Relaxed surfaces of Ca2LiSi3 (Fmmm)

Miller indices refer to the conventional cell with roughly a = 8.5 Å, b = 14.7 Å, c = 8.3 Å. A slab's termination, or an adsorbate's site, needn't be the most stable one. Unless it was free, the lattice is the bulk crystal's, which may come from another functional.

A (111) slab with H added as an adsorbate (Ca8HLi4Si12), relaxed in RPBE with the first 14 atoms held:
25
Lattice="6.037 0 0 2.9492 7.8607 0 0 0 24.3081" pbc="T T F"
Li 2.748 3.473 5.958
Si 4.401 7.272 6.213
Ca 4.429 0.397 6.852
Si 1.341 1.64 6.992
Ca 5.943 4.68 6.978
Si 2.971 5.66 7.227
Si 6.035 2.199 8.929
Si 7.567 6.179 9.1
Ca 3.05 3.338 9.387
Ca 4.457 7.322 9.46
Si 4.598 0.558 9.93
Li 6.1 4.413 10.075
Li 3.024 1.131 11.733
Si 4.527 4.986 11.878
Ca 7.603 6.145 12.304
Ca 6.06 2.193 12.415
Si 2.988 3.381 12.738
Si 4.542 7.19 12.752
Si 1.562 3.964 14.592
Si 3.083 7.737 14.587
Ca 3.205 1.094 14.983
Ca 4.575 4.942 15.061
Si 7.581 6.137 15.479
Li 6.137 2.184 15.83
H 4.479 2.762 16.01

A (111) slab with H added as an adsorbate (Ca8HLi4Si12), relaxed in RPBE with the first 14 atoms held:
25
Lattice="6.037 0 0 2.9492 7.8607 0 0 0 24.3081" pbc="T T F"
Li 2.748 3.473 5.958
Si 4.401 7.272 6.213
Ca 4.429 0.397 6.852
Si 1.341 1.64 6.992
Ca 5.943 4.68 6.978
Si 2.971 5.66 7.227
Si 6.035 2.199 8.929
Si 7.567 6.179 9.1
Ca 3.05 3.338 9.387
Ca 4.457 7.322 9.46
Si 4.598 0.558 9.93
Li 6.1 4.413 10.075
Li 3.024 1.131 11.733
Si 4.527 4.986 11.878
Ca 7.647 6.12 12.316
Ca 6.082 2.182 12.399
Si 4.526 7.216 12.719
Si 3.047 3.368 12.809
Si 3.132 7.763 14.616
Ca 3.211 0.878 14.834
Si 1.877 3.768 14.879
Ca 4.726 5.105 14.937
Si 7.703 6.083 15.573
Li 6.402 2.055 15.894
H 8.151 6.029 17.03

A (111) slab with NH2 added as an adsorbate (Ca8H2Li4NSi12), relaxed in RPBE with the first 14 atoms held:
27
Lattice="6.037 0 0 2.9492 7.8607 0 0 0 24.3081" pbc="T T F"
Li 2.748 3.473 5.958
Si 4.401 7.272 6.213
Ca 4.429 0.397 6.852
Si 1.341 1.64 6.992
Ca 5.943 4.68 6.978
Si 2.971 5.66 7.227
Si 6.035 2.199 8.929
Si 7.567 6.179 9.1
Ca 3.05 3.338 9.387
Ca 4.457 7.322 9.46
Si 4.598 0.558 9.93
Li 6.1 4.413 10.075
Li 3.024 1.131 11.733
Si 4.527 4.986 11.878
Ca 7.605 6.157 12.292
Ca 6.064 2.181 12.38
Si 4.535 7.195 12.74
Si 3.005 3.374 12.753
Si 1.514 3.989 14.527
Si 3.08 7.745 14.577
Ca 3.19 1.043 15.032
Ca 4.601 4.98 15.085
Si 7.589 6.135 15.468
Li 5.992 2.246 15.759
N 4.272 2.788 16.489
H 3.348 3.221 16.621
H 4.575 2.63 17.461

A (111) slab with NH2 added as an adsorbate (Ca8H2Li4NSi12), relaxed in RPBE with the first 14 atoms held:
27
Lattice="6.037 0 0 2.9492 7.8607 0 0 0 24.3081" pbc="T T F"
Li 2.748 3.473 5.958
Si 4.401 7.272 6.213
Ca 4.429 0.397 6.852
Si 1.341 1.64 6.992
Ca 5.943 4.68 6.978
Si 2.971 5.66 7.227
Si 6.035 2.199 8.929
Si 7.567 6.179 9.1
Ca 3.05 3.338 9.387
Ca 4.457 7.322 9.46
Si 4.598 0.558 9.93
Li 6.1 4.413 10.075
Li 3.024 1.131 11.733
Si 4.527 4.986 11.878
Ca 7.603 6.136 12.304
Ca 6.062 2.208 12.498
Si 4.51 7.215 12.703
Si 3.048 3.353 12.824
Si 1.548 3.971 14.603
Si 3.066 7.76 14.561
Ca 4.639 5.122 14.948
Ca 3.213 0.926 15.029
Si 7.632 6.117 15.489
Li 0.81 1.909 16.371
N 2.61 1.663 17.145
H 2.835 2.567 17.573
H 2.774 0.978 17.891
